Relaxed structures from a DFT study of an O vacancy near the interface of SiO2 on Si0.5Ge0.5(001) strained to Si

They can include metastable forms and reference structures, such as a clean host or a free molecule. Learned potentials proposed many of the starting structures, and made any amorphous part.

A periodic cell (Ge44H6O68Si89, charge +2), relaxed in r2SCAN:
207
Lattice="10.8886 0 0 0 10.8886 0 0.5626 0.159 30.5215" pbc="T T T"
O 2.873 8.136 0.13
O 8.381 2.64 0.234
Si 1.699 7.065 0.579
Si 3.959 9.295 0.583
Si 1.291 1.207 0.651
Si 7.293 1.499 0.716
Si 4.409 4.126 0.668
Si 9.461 3.754 0.797
Si 7.497 7.318 0.766
Si 9.13 9.07 0.755
Si 2.815 5.393 1.89
Ge 5.626 8.216 1.943
Ge 5.736 2.748 2.045
Si 8.328 5.464 1.982
Ge 0.148 8.214 1.963
Si 2.812 10.858 1.955
Ge 0.127 2.619 2.15
Si 8.291 10.805 2.118
Ge 4.211 1.363 3.336
Ge 4.216 6.766 3.31
Si 1.538 4.071 3.385
Si 7.034 4.131 3.45
Ge 9.719 6.773 3.416
Si 1.509 9.543 3.405
Ge 9.637 1.265 3.536
Si 6.882 9.546 3.476
Si 2.899 2.755 4.786
Ge 5.582 5.428 4.824
Si 2.892 8.177 4.757
Si 8.318 8.184 4.793
Si 8.339 2.758 4.861
Ge 0.185 5.389 4.852
Ge 0.167 10.807 4.918
Ge 5.535 10.892 4.868
Ge 1.562 1.378 6.22
Ge 6.972 1.388 6.237
Si 4.212 4.084 6.219
Ge 1.58 6.812 6.209
Ge 6.99 6.818 6.22
Si 4.173 9.514 6.225
Si 9.682 4.068 6.256
Si 9.63 9.486 6.256
Si 2.894 5.426 7.647
Si 8.325 5.415 7.633
Ge 0.17 8.175 7.645
Ge 5.6 8.215 7.646
Si 2.862 10.863 7.644
Si 8.311 10.87 7.647
Ge 0.18 2.747 7.676
Ge 5.604 2.781 7.658
Ge 4.202 1.378 9.02
Ge 9.67 6.782 9.037
Si 1.53 9.535 9.048
Ge 9.652 1.357 9.066
Si 1.572 4.09 9.056
Si 7.003 4.103 9.058
Ge 4.223 6.817 9.061
Si 6.976 9.557 9.058
Si 8.333 8.188 10.42
Si 2.916 2.767 10.469
Si 8.325 2.767 10.483
Ge 5.631 5.436 10.483
Ge 11.063 5.404 10.466
Si 2.876 8.221 10.466
Ge 5.581 10.913 10.458
Ge 11.052 10.859 10.487
Si 9.637 9.503 11.839
Ge 1.59 1.371 11.86
Ge 6.937 1.424 11.89
Si 4.251 4.103 11.884
Si 9.687 4.085 11.882
Ge 1.565 6.799 11.863
Ge 7.031 6.834 11.877
Si 4.196 9.594 11.856
Ge 5.613 8.273 13.209
Si 8.252 10.829 13.191
Ge 11.097 2.748 13.266
Si 2.943 5.449 13.283
Si 8.373 5.44 13.295
Ge 11.01 8.15 13.25
Si 2.9 10.91 13.338
Ge 5.592 2.828 13.397
Ge 9.636 1.278 14.511
Si 1.525 9.472 14.604
Si 1.617 4.093 14.651
Ge 4.29 6.91 14.652
Si 6.944 9.56 14.681
Ge 4.201 1.421 14.833
Si 7.051 4.192 14.763
Ge 9.669 6.804 14.767
Si 10.967 10.748 15.871
Si 8.422 2.705 15.975
Ge 11.177 5.428 16.082
Ge 5.837 5.769 16.136
Si 2.891 8.242 16.064
Si 8.286 8.251 16.095
Si 3.036 3.011 16.226
Ge 5.672 10.934 16.183
O 1.098 0.914 16.6
Si 10.118 3.671 17.249
Si 4.257 4.623 17.34
Si 7.378 1.196 17.416
Si 1.882 6.604 17.4
Si 9.473 9.763 17.366
Si 4.087 9.702 17.476
Si 0.817 2.048 17.723
O 2.321 2.68 17.725
Ge 6.961 7.241 17.823
O 3.103 5.644 17.926
O 8.452 10.941 17.924
H 3.151 10.679 18.102
O 5.056 3.965 18.595
H 9.687 4.052 18.606
O 6.864 2.006 18.741
O 1.133 7.185 18.72
O 10.029 8.96 18.691
O 11.181 1.254 19.045
Si 5.473 8.695 19.049
Si 6.351 3.407 19.362
O 7.569 4.478 19.441
Si 10.661 7.657 19.429
O 9.608 6.416 19.493
Si 8.022 6.039 19.65
O 6.148 9.91 20.033
O 4.805 7.68 20.16
Si 10.839 1.3 20.611
O 5.805 3.091 20.843
O 11.101 8.136 20.915
O 9.219 1.215 20.983
O 0.491 2.694 21.181
O 3.093 2.985 21.181
O 7.699 6.361 21.221
O 0.577 10.836 21.266
O 4.602 0.828 21.351
Si 5.593 10.471 21.447
Si 4.54 2.438 21.591
Si 4.556 7.736 21.761
Si 10.877 9.43 21.832
O 1.568 5.021 21.908
O 9.235 9.63 21.921
Si 1.717 3.395 21.968
Si 8.656 0.216 22.104
O 3.028 7.321 22.052
O 4.896 9.268 22.256
O 6.946 0.188 22.37
O 5.53 6.747 22.57
Si 7.017 6.129 22.671
Si 2.287 6.122 22.855
O 4.816 2.777 23.144
O 6.911 4.552 23.075
O 0.618 9.218 23.284
O 1.638 2.776 23.449
O 8.864 0.725 23.646
O 3.431 5.311 23.661
O 7.812 6.92 23.831
Si 5.998 3.536 23.94
O 1.254 6.751 23.915
Si 7.341 0.783 24.171
H 2.07 3.173 24.214
O 6.889 2.267 24.475
Si 0.623 8.128 24.478
O 10.009 7.828 24.926
O 6.788 10.545 25.123
O 5.323 4.344 25.158
Si 3.869 5.069 25.188
Si 8.577 7.197 25.23
O 1.452 8.719 25.708
O 2.729 4.08 25.769
O 8.719 5.795 26.026
O 3.937 6.457 25.979
O 7.808 8.312 26.132
O 5.255 8.729 26.271
Si 6.692 9.447 26.355
H 2.908 10.595 26.558
O 0.769 2.639 26.752
Si 4.411 7.572 27.042
Si 2.126 9.434 26.992
Si 10.107 2.205 27.09
Si 2.039 3.537 27.131
O 9.345 3.611 27.515
Si 8.975 5.192 27.511
O 3.116 8.313 27.664
O 6.867 10.253 27.746
O 3.14 2.631 27.881
O 5.315 4.164 27.957
O 1.663 4.816 28.04
O 0.993 9.917 28.037
O 5.349 6.832 28.137
O 10.199 6.04 28.192
O 10.218 1.125 28.341
O 5.389 1.476 28.285
O 7.609 5.41 28.344
Si 4.581 2.843 28.56
Si 6.035 5.453 28.651
Si 6.177 0.225 28.942
Si 0.606 5.526 29.031
Si 10.935 10.739 29.053
O 9.858 9.703 29.698
O 1.413 6.704 29.793
O 5.154 10.146 29.756
O 7.29 0.851 29.932
H 7.761 7.275 29.854
O 4.416 3.142 30.146
O 10.939 4.432 30.078
H 2.435 2.247 30.166
O 5.813 5.356 30.261
O 0.883 0.334 30.354

A periodic cell (Ge44H6O68Si89, charge +2), relaxed in HSE06:
207
Lattice="10.8886 0 0 0 10.8886 0 0.5626 0.159 30.5215" pbc="T T T"
O 2.854 8.043 0.138
O 8.378 2.561 0.196
Si 3.965 9.201 0.586
Si 1.448 1.122 0.695
Si 7.269 1.432 0.75
Si 4.446 4.165 0.727
Si 1.711 7.005 0.75
Si 9.492 3.625 0.754
Si 7.567 7.337 0.772
Si 9.185 9.083 0.802
Si 8.431 5.455 1.897
Ge 5.671 8.184 1.943
Si 2.883 5.386 1.992
Ge 0.186 8.243 2.031
Si 2.914 10.785 2.006
Ge 0.24 2.596 2.098
Ge 5.769 2.743 2.056
Si 8.315 10.792 2.146
Ge 4.272 1.339 3.372
Si 1.582 4.055 3.428
Si 7.131 4.12 3.416
Ge 9.764 6.746 3.422
Ge 4.289 6.769 3.373
Ge 9.692 1.272 3.519
Si 1.569 9.54 3.469
Si 6.909 9.522 3.495
Si 2.939 2.724 4.797
Si 8.407 2.76 4.841
Ge 5.671 5.406 4.816
Si 2.946 8.171 4.787
Si 8.344 8.155 4.782
Ge 0.22 5.375 4.869
Ge 0.211 10.824 4.922
Ge 5.589 10.876 4.893
Ge 7.036 1.389 6.234
Si 4.269 4.066 6.21
Ge 1.626 6.801 6.224
Ge 7.038 6.808 6.243
Si 9.664 9.474 6.238
Ge 1.603 1.376 6.253
Si 9.717 4.059 6.276
Si 4.213 9.509 6.255
Ge 5.651 2.768 7.643
Si 2.944 5.408 7.629
Si 8.363 5.403 7.636
Ge 0.201 8.173 7.627
Ge 5.638 8.205 7.649
Si 8.354 10.855 7.628
Ge 0.216 2.744 7.683
Si 2.896 10.852 7.651
Ge 4.241 1.373 9.018
Ge 9.706 6.779 9.033
Si 1.557 9.527 9.047
Ge 9.683 1.344 9.064
Si 1.613 4.09 9.055
Si 7.035 4.095 9.059
Ge 4.253 6.806 9.062
Si 7.015 9.556 9.054
Si 2.949 2.762 10.45
Ge 0.209 5.402 10.45
Si 2.9 8.213 10.448
Si 8.364 8.186 10.401
Ge 5.613 10.905 10.443
Si 8.352 2.756 10.466
Ge 5.658 5.425 10.468
Ge 11.079 10.849 10.474
Ge 1.616 1.369 11.844
Si 9.658 9.5 11.827
Si 4.213 9.591 11.838
Ge 6.961 1.42 11.884
Si 4.271 4.099 11.871
Si 9.708 4.082 11.861
Ge 1.587 6.799 11.858
Ge 7.053 6.833 11.859
Ge 11.115 2.747 13.236
Ge 11.027 8.153 13.233
Ge 5.625 8.268 13.18
Si 8.273 10.819 13.173
Si 2.963 5.442 13.262
Si 8.39 5.435 13.265
Si 2.918 10.904 13.314
Ge 5.604 2.824 13.376
Ge 9.656 1.278 14.489
Si 1.629 4.092 14.626
Ge 4.298 6.912 14.632
Si 1.536 9.479 14.59
Si 7.061 4.193 14.733
Ge 9.674 6.806 14.74
Si 6.95 9.555 14.655
Ge 4.205 1.423 14.816
Si 8.424 2.703 15.935
Si 10.971 10.745 15.854
Ge 0.298 5.433 16.041
Si 2.894 8.239 16.044
Ge 5.841 5.763 16.108
Si 8.275 8.239 16.067
Si 3.028 3.009 16.206
Ge 5.68 10.931 16.152
O 1.083 0.884 16.641
Si 10.111 3.682 17.197
Si 4.249 4.625 17.308
Si 9.457 9.756 17.322
Si 7.382 1.198 17.381
Si 1.878 6.603 17.377
Si 4.091 9.703 17.443
Si 0.799 2.064 17.704
O 2.304 2.685 17.702
Ge 6.954 7.23 17.805
O 3.103 5.65 17.902
O 8.453 10.944 17.89
H 3.167 10.676 18.088
H 9.666 4.08 18.546
O 5.052 3.971 18.566
O 10.013 8.946 18.645
O 6.863 2.012 18.706
O 1.114 7.171 18.7
Si 5.462 8.694 19.018
O 11.14 1.329 19.054
Si 6.335 3.4 19.332
Si 10.643 7.656 19.395
O 7.552 4.469 19.456
O 9.592 6.419 19.504
Si 8.009 6.03 19.642
O 6.113 9.915 20.025
O 4.784 7.69 20.138
Si 10.788 1.341 20.607
O 5.757 3.066 20.804
O 11.074 8.168 20.878
O 9.174 1.247 21.008
O 0.426 2.721 21.219
O 3.033 2.984 21.165
O 7.688 6.341 21.224
O 0.529 10.871 21.243
O 4.55 0.824 21.351
Si 5.539 10.468 21.422
Si 4.486 2.439 21.552
Si 4.532 7.739 21.728
Si 10.841 9.459 21.787
O 1.53 5.033 21.924
O 9.201 9.654 21.909
Si 1.674 3.408 21.97
O 3.003 7.328 22.021
Si 8.622 0.233 22.111
O 4.859 9.266 22.243
O 6.894 0.188 22.373
O 5.506 6.753 22.544
Si 6.981 6.111 22.651
Si 2.25 6.154 22.837
O 4.746 2.797 23.106
O 6.851 4.538 23.07
O 0.582 9.251 23.243
O 1.614 2.792 23.456
O 8.781 0.717 23.667
O 3.397 5.355 23.651
O 7.759 6.87 23.847
Si 5.93 3.523 23.916
O 1.236 6.802 23.905
Si 7.231 0.752 24.114
H 2.054 3.202 24.204
O 6.792 2.236 24.449
Si 0.57 8.172 24.437
O 9.953 7.857 24.864
O 5.258 4.327 25.146
O 6.701 10.534 25.107
Si 3.837 5.106 25.163
Si 8.539 7.214 25.209
O 1.342 8.788 25.692
O 2.663 4.139 25.754
O 3.911 6.468 25.988
O 8.762 5.842 26.061
O 7.752 8.319 26.105
O 5.199 8.734 26.322
Si 6.636 9.453 26.35
H 2.892 10.617 26.49
Si 2.058 9.501 26.946
Si 4.322 7.593 27.069
O 0.726 2.967 27.187
Si 2.148 3.722 27.212
Si 8.915 5.295 27.563
O 3 8.342 27.629
O 9.159 3.668 27.667
O 6.832 10.268 27.73
O 3.228 2.76 27.88
O 5.451 4.17 28.01
O 0.941 10.093 27.964
O 1.888 5.071 28.082
O 5.203 6.842 28.2
Si 10.42 2.856 28.264
O 10.232 6.005 28.252
O 5.374 1.475 28.366
O 7.575 5.649 28.356
Si 4.657 2.888 28.615
O 10.295 1.318 28.668
Si 6.008 5.532 28.709
Si 6.147 0.185 28.972
Si 0.658 5.482 29.029
Si 11 10.785 29.158
O 10.904 3.946 29.598
O 9.91 9.745 29.734
O 5.123 10.08 29.744
H 7.828 7.358 29.856
O 7.269 0.775 29.967
H 2.575 2.09 30.139
O 4.416 3.23 30.171
O 1.237 6.429 30.156
O 5.837 5.407 30.311
O 1.038 0.219 30.425

A periodic cell (Ge44H6O68Si89, charge +1, net moment 1 μB), relaxed in HSE06:
207
Lattice="10.8886 0 0 0 10.8886 0 0.5626 0.159 30.5215" pbc="T T T"
O 8.367 2.572 0.206
O 2.831 8.058 0.151
Si 3.934 9.219 0.607
Si 1.451 1.145 0.707
Si 9.487 3.642 0.736
Si 4.451 4.181 0.689
Si 7.261 1.456 0.783
Si 1.689 7.017 0.754
Si 7.56 7.358 0.759
Si 9.182 9.107 0.791
Si 8.419 5.469 1.884
Ge 5.658 8.193 1.936
Si 2.872 5.385 1.968
Ge 0.169 8.258 2.037
Si 2.892 10.797 2.031
Ge 0.221 2.609 2.098
Ge 5.755 2.775 2.062
Si 8.308 10.802 2.155
Ge 4.262 1.356 3.374
Si 1.572 4.062 3.419
Si 7.121 4.14 3.417
Ge 4.273 6.768 3.358
Ge 9.745 6.755 3.419
Ge 9.682 1.281 3.524
Si 1.545 9.548 3.482
Si 6.895 9.527 3.492
Si 2.92 2.73 4.797
Si 8.387 2.766 4.839
Ge 5.65 5.412 4.815
Si 2.926 8.166 4.779
Si 8.322 8.156 4.782
Ge 0.203 5.379 4.86
Ge 0.188 10.828 4.933
Ge 5.572 10.88 4.889
Ge 7.016 1.391 6.232
Si 4.248 4.068 6.209
Ge 1.605 6.801 6.221
Ge 7.014 6.81 6.242
Si 4.19 9.507 6.244
Si 9.639 9.474 6.24
Ge 1.584 1.378 6.253
Si 9.699 4.06 6.269
Ge 5.625 2.762 7.643
Si 2.918 5.403 7.627
Si 8.337 5.397 7.63
Ge 0.175 8.167 7.626
Ge 5.607 8.201 7.643
Si 2.871 10.844 7.644
Si 8.326 10.852 7.628
Ge 0.189 2.74 7.68
Ge 4.215 1.359 9.012
Si 1.585 4.082 9.05
Ge 9.679 6.769 9.029
Si 1.53 9.52 9.044
Si 6.98 9.548 9.046
Ge 9.656 1.338 9.062
Si 7.01 4.088 9.056
Ge 4.226 6.799 9.06
Si 2.914 2.744 10.439
Ge 11.065 5.387 10.446
Si 2.869 8.202 10.445
Si 8.322 8.17 10.387
Ge 5.58 10.889 10.442
Si 8.322 2.746 10.465
Ge 5.626 5.411 10.466
Ge 11.046 10.837 10.472
Ge 1.58 1.359 11.843
Si 9.61 9.483 11.809
Si 4.18 9.574 11.84
Ge 6.928 1.405 11.877
Si 4.236 4.073 11.859
Si 9.678 4.069 11.864
Ge 1.555 6.784 11.85
Ge 7.022 6.819 11.858
Ge 11.078 2.73 13.244
Si 2.925 5.412 13.246
Ge 10.966 8.125 13.206
Ge 5.589 8.246 13.183
Si 8.233 10.8 13.165
Si 8.353 5.415 13.267
Si 2.878 10.888 13.31
Ge 5.564 2.796 13.367
Ge 9.613 1.255 14.487
Si 1.466 9.457 14.55
Si 1.595 4.078 14.632
Ge 4.269 6.858 14.614
Si 7.022 4.158 14.723
Ge 9.638 6.787 14.744
Si 6.913 9.542 14.653
Ge 4.169 1.399 14.817
Si 8.369 2.664 15.936
Si 10.931 10.725 15.852
Si 2.802 8.173 15.958
Ge 11.132 5.395 16.056
Ge 5.813 5.715 16.104
Si 8.243 8.229 16.063
Si 3.002 2.994 16.21
Ge 5.618 10.887 16.159
O 1.056 0.871 16.609
Si 10.067 3.63 17.202
Si 4.22 4.601 17.333
Si 3.976 9.611 17.343
Si 9.42 9.747 17.334
Si 7.315 1.172 17.397
Si 1.823 6.582 17.378
Si 0.773 2.023 17.71
O 2.27 2.664 17.693
Ge 6.926 7.185 17.77
O 3.064 5.64 17.884
O 8.408 10.932 17.88
H 3.063 10.571 18.019
H 9.626 4.043 18.545
O 5.014 3.972 18.604
O 9.984 8.947 18.649
O 6.808 2.015 18.698
O 1.09 7.194 18.695
Si 5.322 8.57 18.888
O 11.148 1.284 19.052
Si 6.311 3.401 19.366
O 7.535 4.471 19.419
Si 10.622 7.67 19.419
O 9.579 6.42 19.474
Si 8 6.023 19.641
O 5.907 9.867 19.732
O 4.734 7.55 20.037
Si 10.865 1.294 20.635
O 5.81 3.102 20.858
O 11.03 8.173 20.901
O 9.285 1.235 21.04
O 0.606 2.657 21.191
O 7.711 6.325 21.224
Si 5.596 10.436 21.22
O 0.651 10.825 21.221
O 4.591 0.807 21.274
O 3.201 3.01 21.462
Si 4.536 7.7 21.639
Si 4.651 2.368 21.698
Si 10.889 9.479 21.838
O 6.989 10.935 21.844
O 1.543 5.009 21.917
O 3.008 7.309 21.989
Si 8.545 0.27 22.121
Si 1.742 3.389 22.056
O 4.899 9.227 22.052
O 9.305 9.732 22.083
O 5.498 6.71 22.472
Si 6.982 6.112 22.653
Si 2.276 6.133 22.813
O 6.925 4.559 23.122
O 5.102 2.578 23.242
O 0.726 9.219 23.25
O 8.672 0.904 23.604
O 1.518 2.854 23.563
O 3.424 5.318 23.615
O 1.289 6.761 23.923
O 7.706 6.933 23.85
Si 6.123 3.516 24.071
H 1.98 3.265 24.296
Si 0.611 8.135 24.425
O 9.97 7.831 24.772
O 7.092 2.537 24.913
Si 7.901 1.131 25.008
Si 3.881 5.161 25.131
O 5.289 4.394 25.157
Si 8.546 7.252 25.179
O 6.915 10.737 25.327
O 1.305 8.714 25.749
O 2.703 4.23 25.787
O 3.955 6.567 25.896
O 8.766 5.87 26.036
O 7.834 8.357 26.131
O 5.299 8.809 26.293
Si 6.746 9.528 26.394
H 2.841 10.635 26.381
Si 2.074 9.507 26.915
Si 4.401 7.661 26.995
O 0.768 3.011 27.19
Si 2.196 3.76 27.223
Si 8.933 5.312 27.526
O 9.184 3.685 27.64
O 3.09 8.409 27.595
O 3.264 2.765 27.867
O 6.884 10.177 27.883
O 5.492 4.17 27.994
O 0.99 10.105 27.977
O 1.935 5.077 28.146
O 5.247 6.853 28.127
Si 10.441 2.874 28.235
O 10.261 6.014 28.216
O 5.417 1.465 28.343
O 7.61 5.651 28.36
Si 4.702 2.881 28.584
O 10.33 1.341 28.659
Si 6.032 5.549 28.669
Si 6.15 0.178 29.011
Si 0.664 5.498 29.028
Si 11.03 10.804 29.147
O 10.894 3.965 29.599
O 9.931 9.775 29.731
H 7.821 7.376 29.844
O 5.07 10.135 29.788
O 7.24 0.787 30.03
O 4.464 3.214 30.147
H 2.602 2.131 30.177
O 1.2 6.459 30.168
O 5.819 5.439 30.275
O 1.056 0.245 30.424

A periodic cell (Ge44H6O68Si89), relaxed in HSE06:
207
Lattice="10.8886 0 0 0 10.8886 0 0.5626 0.159 30.5215" pbc="T T T"
O 2.829 8.119 0.115
O 8.338 2.653 0.258
Si 4.378 4.122 0.595
Si 1.664 7.034 0.553
Si 3.874 9.297 0.617
Si 1.239 1.261 0.663
Si 7.477 7.342 0.74
Si 9.128 9.099 0.702
Si 7.244 1.534 0.774
Si 9.401 3.765 0.851
Si 2.783 5.368 1.847
Ge 0.109 8.195 1.931
Ge 5.587 8.217 1.921
Ge 5.676 2.783 2.048
Si 8.267 5.487 1.99
Si 2.707 10.842 1.964
Si 8.256 10.799 2.095
Ge 0.059 2.615 2.189
Ge 4.148 1.359 3.32
Ge 4.179 6.745 3.289
Si 1.511 4.068 3.382
Ge 9.677 6.776 3.415
Si 1.444 9.516 3.422
Si 6.982 4.147 3.469
Si 6.853 9.536 3.463
Ge 9.579 1.239 3.562
Si 2.852 8.158 4.729
Si 2.858 2.748 4.777
Si 8.287 2.752 4.849
Ge 0.148 5.385 4.835
Ge 5.526 5.425 4.828
Si 8.278 8.183 4.782
Ge 5.492 10.887 4.837
Ge 0.113 10.784 4.924
Ge 1.524 1.365 6.215
Ge 6.925 1.38 6.233
Si 4.166 4.068 6.229
Si 9.641 4.054 6.245
Ge 1.546 6.802 6.207
Ge 6.953 6.813 6.216
Si 4.133 9.497 6.204
Si 9.58 9.469 6.271
Si 2.849 5.411 7.636
Si 8.286 5.398 7.611
Ge 5.56 8.209 7.626
Ge 11.019 8.16 7.636
Si 2.824 10.842 7.618
Si 8.262 10.858 7.634
Ge 0.14 2.734 7.657
Ge 5.563 2.766 7.651
Ge 4.164 1.349 9.012
Ge 9.635 6.756 9.029
Si 1.498 9.52 9.041
Ge 9.613 1.342 9.058
Si 1.532 4.072 9.052
Si 6.972 4.088 9.053
Ge 4.188 6.802 9.053
Si 6.935 9.542 9.053
Si 2.879 2.744 10.445
Si 2.844 8.207 10.449
Si 8.295 8.169 10.393
Ge 5.543 10.89 10.449
Si 8.294 2.753 10.47
Ge 5.596 5.418 10.466
Ge 11.026 5.381 10.455
Ge 11.015 10.842 10.469
Si 9.597 9.478 11.818
Ge 1.557 1.354 11.853
Ge 6.907 1.403 11.88
Si 4.216 4.073 11.866
Si 9.655 4.064 11.882
Ge 1.536 6.778 11.852
Ge 7.002 6.815 11.867
Si 4.16 9.569 11.856
Ge 10.969 8.126 13.223
Ge 5.583 8.248 13.201
Si 8.223 10.803 13.171
Ge 11.072 2.734 13.261
Si 2.916 5.417 13.261
Si 8.341 5.419 13.284
Si 2.866 10.889 13.325
Ge 5.557 2.802 13.379
Ge 9.614 1.248 14.496
Ge 4.275 6.855 14.64
Si 1.481 9.446 14.58
Si 1.601 4.077 14.656
Si 7.022 4.158 14.745
Si 6.917 9.542 14.67
Ge 4.169 1.398 14.832
Ge 9.643 6.782 14.761
Si 8.389 2.668 15.949
Si 10.941 10.724 15.864
Si 2.842 8.188 16.006
Ge 11.146 5.397 16.086
Ge 5.824 5.718 16.14
Si 8.262 8.236 16.08
Si 3.017 2.994 16.235
Ge 5.634 10.899 16.178
O 1.071 0.876 16.609
Si 10.089 3.619 17.23
Si 7.337 1.183 17.41
Si 4.241 4.594 17.376
Si 1.852 6.586 17.4
Si 4.028 9.626 17.412
Si 9.44 9.754 17.356
Si 0.795 2.005 17.736
O 2.289 2.653 17.719
Ge 6.957 7.197 17.797
O 3.078 5.629 17.919
O 8.426 10.939 17.896
H 3.099 10.587 18.066
H 9.641 4.021 18.574
O 6.84 2.031 18.712
O 5.034 3.972 18.657
O 1.131 7.219 18.712
O 10.009 8.958 18.673
Si 5.412 8.61 18.96
O 11.193 1.232 19.071
Si 6.356 3.416 19.392
O 7.572 4.496 19.416
Si 10.66 7.683 19.437
O 9.629 6.423 19.467
Si 8.051 6.038 19.665
O 6.076 9.854 19.828
O 4.814 7.584 20.097
Si 10.999 1.255 20.671
O 5.928 3.12 20.903
O 11.066 8.165 20.924
O 9.437 1.233 21.142
O 0.812 2.61 21.157
O 7.814 6.324 21.259
Si 5.791 10.416 21.33
O 0.782 10.781 21.255
O 4.784 0.785 21.36
O 3.381 2.947 21.621
Si 4.658 7.694 21.708
Si 4.848 2.338 21.805
O 1.722 4.974 21.888
Si 11.015 9.447 21.902
O 7.165 10.93 21.997
Si 1.889 3.357 22.085
O 3.136 7.296 22.07
O 5.074 9.203 22.144
O 9.458 9.748 22.232
Si 8.725 0.298 22.273
O 5.604 6.663 22.499
Si 7.108 6.13 22.709
Si 2.428 6.069 22.846
O 7.104 4.585 23.206
O 5.4 2.508 23.317
O 0.891 9.128 23.278
O 1.545 2.867 23.582
O 3.552 5.226 23.644
O 8.954 0.978 23.724
O 1.405 6.656 23.94
O 7.792 7.026 23.873
Si 6.346 3.512 24.165
H 1.998 3.271 24.326
Si 0.752 8.036 24.456
O 10.112 7.731 24.786
O 7.394 2.629 25.025
Si 8.365 1.328 25.197
O 5.407 4.334 25.198
Si 3.987 5.093 25.183
Si 8.659 7.243 25.222
O 7.457 10.907 25.639
O 2.79 4.189 25.827
O 4.128 6.567 25.821
O 1.46 8.597 25.773
O 8.735 5.822 26.006
O 8.074 8.399 26.204
O 5.573 8.84 26.175
H 2.841 10.635 26.355
O 0.738 2.613 26.536
Si 7.003 9.585 26.481
Si 10.064 2.144 26.858
Si 4.653 7.682 26.877
Si 2.216 9.437 26.924
Si 2.003 3.489 27.062
O 9.354 3.544 27.345
Si 8.968 5.121 27.446
O 3.372 8.442 27.514
O 3.094 2.562 27.819
O 5.234 4.155 27.894
O 10.218 0.978 28.007
O 5.494 6.838 27.986
O 6.906 10.122 28.01
O 1.561 4.669 28.057
O 1.147 9.894 28.055
O 5.38 1.443 28.23
O 10.165 5.95 28.185
O 7.601 5.246 28.293
Si 4.546 2.805 28.49
Si 6.026 5.418 28.562
Si 10.982 10.755 28.934
Si 6.127 0.23 29.018
Si 0.566 5.461 29.041
O 1.415 6.649 29.742
O 9.931 9.74 29.65
H 7.749 7.233 29.836
O 5.038 10.241 29.834
O 7.198 0.923 29.996
O 4.428 3.113 30.076
O 10.896 4.441 30.146
O 0.845 0.563 30.173
O 5.747 5.362 30.165
H 2.503 2.372 30.334
